Relaxed structures from a DFT study of Sc(CH3)Cl2 adsorbed on Al/Sc-terminated Al3Sc(111)

They can include metastable forms and reference structures, such as a clean host or a free molecule. Learned potentials proposed many of the starting structures, and made any amorphous part.

A slab (Al48CCl2H3Sc17), relaxed in rev-vdW-DF2 with the first 32 atoms held:
71
Lattice="11.5808 0 0 -5.7904 10.0292 0 0 0 25" pbc="T T F"
Sc 0 0 6
Al 2.895 0 6
Sc 5.79 0 6
Al 8.686 0 6
Al -1.448 2.507 6
Al 1.448 2.507 6
Al 4.343 2.507 6
Al 7.238 2.507 6
Sc -2.895 5.015 6
Al 0 5.015 6
Sc 2.895 5.015 6
Al 5.79 5.015 6
Al -4.343 7.522 6
Al -1.448 7.522 6
Al 1.448 7.522 6
Al 4.343 7.522 6
Al 1.448 0.836 8.364
Al 4.343 0.836 8.364
Al 7.238 0.836 8.364
Al 10.133 0.836 8.364
Sc 0 3.343 8.364
Al 2.895 3.343 8.364
Sc 5.79 3.343 8.364
Al 8.686 3.343 8.364
Al -1.448 5.85 8.364
Al 1.448 5.85 8.364
Al 4.343 5.85 8.364
Al 7.238 5.85 8.364
Sc -2.895 8.358 8.364
Al 0 8.358 8.364
Sc 2.895 8.358 8.364
Al 5.79 8.358 8.364
Al -0.003 1.662 10.745
Sc 2.9 1.669 10.682
Sc 8.661 1.66 10.673
Al -1.467 4.191 10.732
Al 1.454 4.186 10.744
Sc -0.002 6.714 10.673
Sc 5.788 6.688 10.714
Al 5.781 1.726 10.776
Al 4.357 4.192 10.829
Al 7.212 4.184 10.846
Al -2.913 6.707 10.847
Al 2.913 6.704 10.822
Al -4.347 9.175 10.829
Al -1.499 9.175 10.776
Al 1.475 9.178 10.759
Al 4.336 9.17 10.822
Al 10.105 2.511 12.932
Al -0.017 5.038 12.931
Al 1.443 2.51 12.993
Sc 5.778 0.007 13.058
Al 4.374 2.511 13.193
Al 7.197 2.494 13.22
Al -1.455 7.566 13.22
Al 1.453 7.587 13.168
Al -2.882 10.001 13.193
Al 2.842 9.993 13.168
Al 5.786 5.004 13.301
Al -4.335 7.531 13.301
Al 4.336 7.527 13.293
Sc -0.015 0.09 13.389
Sc -2.792 4.956 13.413
Sc 2.81 4.984 13.388
Sc -0.156 3.435 15.24
H 8.573 5.096 15.722
C -2.053 4.531 15.818
Cl -0.19 0.995 15.852
Cl 1.939 4.685 15.851
H 9.241 3.655 16.442
H -1.43 5.202 16.451

A slab (Al48CCl2H3Sc17), relaxed in rev-vdW-DF2 with the first 32 atoms held:
71
Lattice="11.5808 0 0 -5.7904 10.0292 0 0 0 25" pbc="T T F"
Sc 0 0 6
Al 2.895 0 6
Sc 5.79 0 6
Al 8.686 0 6
Al -1.448 2.507 6
Al 1.448 2.507 6
Al 4.343 2.507 6
Al 7.238 2.507 6
Sc -2.895 5.015 6
Al 0 5.015 6
Sc 2.895 5.015 6
Al 5.79 5.015 6
Al -4.343 7.522 6
Al -1.448 7.522 6
Al 1.448 7.522 6
Al 4.343 7.522 6
Al 1.448 0.836 8.364
Al 4.343 0.836 8.364
Al 7.238 0.836 8.364
Al 10.133 0.836 8.364
Sc 0 3.343 8.364
Al 2.895 3.343 8.364
Sc 5.79 3.343 8.364
Al 8.686 3.343 8.364
Al -1.448 5.85 8.364
Al 1.448 5.85 8.364
Al 4.343 5.85 8.364
Al 7.238 5.85 8.364
Sc -2.895 8.358 8.364
Al 0 8.358 8.364
Sc 2.895 8.358 8.364
Al 5.79 8.358 8.364
Sc 2.891 1.674 10.68
Sc 8.682 1.674 10.686
Sc -0.003 6.694 10.717
Sc 5.787 6.681 10.675
Al -0.003 1.718 10.764
Al -1.466 4.17 10.787
Al 1.457 4.169 10.789
Al -2.921 6.674 10.77
Al 2.916 6.67 10.769
Al -4.308 9.173 10.761
Al -1.46 9.217 10.772
Al 1.448 9.221 10.769
Al 4.3 9.17 10.764
Al 5.787 1.692 10.864
Al 4.354 4.167 10.853
Al 7.213 4.164 10.862
Sc -0.002 0.005 13.041
Al -0.006 4.845 13.01
Al -1.636 7.623 12.964
Al 1.629 7.625 12.958
Al 2.846 0.016 13.209
Al 8.715 0.014 13.216
Al 1.443 2.465 13.201
Al 10.14 2.48 13.196
Al 4.392 7.551 13.197
Al 7.194 7.564 13.181
Al 4.348 2.503 13.273
Al 7.219 2.498 13.292
Al 5.778 4.995 13.258
Sc -2.82 5.067 13.385
Sc 2.812 5.069 13.389
Sc -0.002 9.887 13.36
Sc -0.004 6.801 15.111
H 5.795 0.063 15.651
C 0.002 8.982 15.746
Cl -2.089 5.604 15.827
Cl 2.086 5.61 15.826
H -0.895 8.781 16.371
H 0.9 8.779 16.371

A slab (Al48CCl2H3Sc17), relaxed in rev-vdW-DF2 with the first 32 atoms held:
71
Lattice="11.5808 0 0 -5.7904 10.0292 0 0 0 25" pbc="T T F"
Sc 0 0 6
Al 2.895 0 6
Sc 5.79 0 6
Al 8.686 0 6
Al -1.448 2.507 6
Al 1.448 2.507 6
Al 4.343 2.507 6
Al 7.238 2.507 6
Sc -2.895 5.015 6
Al 0 5.015 6
Sc 2.895 5.015 6
Al 5.79 5.015 6
Al -4.343 7.522 6
Al -1.448 7.522 6
Al 1.448 7.522 6
Al 4.343 7.522 6
Al 1.448 0.836 8.364
Al 4.343 0.836 8.364
Al 7.238 0.836 8.364
Al 10.133 0.836 8.364
Sc 0 3.343 8.364
Al 2.895 3.343 8.364
Sc 5.79 3.343 8.364
Al 8.686 3.343 8.364
Al -1.448 5.85 8.364
Al 1.448 5.85 8.364
Al 4.343 5.85 8.364
Al 7.238 5.85 8.364
Sc -2.895 8.358 8.364
Al 0 8.358 8.364
Sc 2.895 8.358 8.364
Al 5.79 8.358 8.364
Sc 2.889 1.699 10.674
Sc 8.679 1.672 10.716
Al -2.899 6.677 10.745
Sc 0.013 6.676 10.667
Sc 5.774 6.682 10.688
Al -4.359 9.203 10.744
Al -1.439 9.202 10.734
Al -0.023 1.694 10.829
Al 5.8 1.689 10.838
Al -1.45 4.157 10.82
Al 1.406 4.161 10.766
Al 4.381 4.161 10.769
Al 7.231 4.159 10.831
Al 2.893 6.74 10.775
Al 1.46 9.202 10.835
Al 4.316 9.202 10.838
Al 2.895 0.022 12.933
Al -1.418 7.513 12.941
Al -4.336 7.536 12.983
Sc 2.897 5.021 13.058
Al 1.437 2.569 13.179
Al 4.346 2.552 13.211
Al 0.036 4.98 13.165
Al 5.759 4.984 13.196
Al 1.48 7.514 13.205
Al 4.3 7.515 13.206
Al -1.444 2.525 13.278
Al 7.225 2.502 13.314
Al 2.87 10.016 13.299
Sc -2.887 5.104 13.393
Sc -5.712 9.998 13.401
Sc -0.111 9.969 13.399
Sc -2.745 8.447 15.242
H 5.898 0.065 15.711
C -0.854 9.543 15.821
Cl -2.75 6.006 15.857
Cl -4.852 9.681 15.854
H 4.326 0.197 16.453
H -0.571 8.671 16.453

A slab (Al48CCl2H3Sc17), relaxed in rev-vdW-DF2 with the first 32 atoms held:
71
Lattice="11.5808 0 0 -5.7904 10.0292 0 0 0 25" pbc="T T F"
Sc 0 0 6
Al 2.895 0 6
Sc 5.79 0 6
Al 8.686 0 6
Al -1.448 2.507 6
Al 1.448 2.507 6
Al 4.343 2.507 6
Al 7.238 2.507 6
Sc -2.895 5.015 6
Al 0 5.015 6
Sc 2.895 5.015 6
Al 5.79 5.015 6
Al -4.343 7.522 6
Al -1.448 7.522 6
Al 1.448 7.522 6
Al 4.343 7.522 6
Al 1.448 0.836 8.364
Al 4.343 0.836 8.364
Al 7.238 0.836 8.364
Al 10.133 0.836 8.364
Sc 0 3.343 8.364
Al 2.895 3.343 8.364
Sc 5.79 3.343 8.364
Al 8.686 3.343 8.364
Al -1.448 5.85 8.364
Al 1.448 5.85 8.364
Al 4.343 5.85 8.364
Al 7.238 5.85 8.364
Sc -2.895 8.358 8.364
Al 0 8.358 8.364
Sc 2.895 8.358 8.364
Al 5.79 8.358 8.364
Sc 2.888 1.672 10.716
Sc 8.679 1.699 10.674
Sc -0.016 6.682 10.688
Al 2.892 6.677 10.745
Sc 5.803 6.676 10.667
Al 1.431 9.203 10.744
Al 4.352 9.202 10.734
Al 0.01 1.689 10.838
Al 5.768 1.694 10.829
Al -1.409 4.16 10.769
Al 1.441 4.159 10.831
Al 4.34 4.157 10.82
Al 7.196 4.16 10.766
Al -2.898 6.74 10.775
Al -4.33 9.202 10.834
Al -1.475 9.202 10.838
Al 8.685 0.022 12.933
Al 4.372 7.513 12.941
Al 1.454 7.535 12.983
Sc -2.894 5.021 13.058
Al -1.445 2.552 13.21
Al 7.227 2.569 13.18
Al -0.032 4.983 13.196
Al 5.826 4.98 13.165
Al -4.311 7.514 13.205
Al -1.49 7.515 13.206
Al 1.434 2.502 13.315
Al 4.347 2.525 13.279
Al -2.92 10.015 13.298
Sc 2.904 5.104 13.393
Sc 0.078 9.997 13.401
Sc 5.68 9.969 13.397
Sc 3.044 8.445 15.242
H 0.107 0.064 15.706
C 4.934 9.544 15.822
Cl 3.042 6.006 15.857
Cl 0.934 9.677 15.854
H 10.119 0.202 16.454
H 5.219 8.675 16.458

A slab (Al48CCl2H3Sc17), relaxed in rev-vdW-DF2 with the first 32 atoms held:
71
Lattice="11.5808 0 0 -5.7904 10.0292 0 0 0 25" pbc="T T F"
Sc 0 0 6
Al 2.895 0 6
Sc 5.79 0 6
Al 8.686 0 6
Al -1.448 2.507 6
Al 1.448 2.507 6
Al 4.343 2.507 6
Al 7.238 2.507 6
Sc -2.895 5.015 6
Al 0 5.015 6
Sc 2.895 5.015 6
Al 5.79 5.015 6
Al -4.343 7.522 6
Al -1.448 7.522 6
Al 1.448 7.522 6
Al 4.343 7.522 6
Al 1.448 0.836 8.364
Al 4.343 0.836 8.364
Al 7.238 0.836 8.364
Al 10.133 0.836 8.364
Sc 0 3.343 8.364
Al 2.895 3.343 8.364
Sc 5.79 3.343 8.364
Al 8.686 3.343 8.364
Al -1.448 5.85 8.364
Al 1.448 5.85 8.364
Al 4.343 5.85 8.364
Al 7.238 5.85 8.364
Sc -2.895 8.358 8.364
Al 0 8.358 8.364
Sc 2.895 8.358 8.364
Al 5.79 8.358 8.364
Sc 2.898 1.677 10.679
Sc 8.682 1.671 10.682
Sc -0.006 6.687 10.702
Sc 5.784 6.689 10.677
Al -0.001 1.721 10.763
Al -1.477 4.17 10.78
Al 1.469 4.169 10.773
Al -2.92 6.677 10.783
Al 2.908 6.682 10.79
Al -4.306 9.174 10.759
Al -1.452 9.22 10.773
Al 1.446 9.214 10.786
Al 4.301 9.173 10.763
Al 5.792 1.702 10.866
Al 4.36 4.175 10.856
Al 7.223 4.174 10.879
Sc 11.576 0 13.041
Al 0.006 4.827 12.959
Al -1.609 7.629 12.964
Al 1.587 7.61 13.008
Al 2.84 0.013 13.184
Al 8.71 0.008 13.199
Al 1.444 2.456 13.196
Al 10.142 2.472 13.186
Al 4.377 7.545 13.203
Al 7.201 7.564 13.178
Al 4.353 2.527 13.268
Al 7.234 2.521 13.291
Al 5.789 5.013 13.271
Sc 2.807 5.059 13.394
Sc -0.008 9.939 13.388
Sc -2.763 5.093 13.466
Sc -0.08 6.645 15.127
H -2.179 4.391 15.641
C -2.053 5.496 15.722
H -3.062 5.967 15.671
Cl 1.974 5.418 15.845
Cl -0.111 9.034 15.847
H -1.76 5.635 16.782
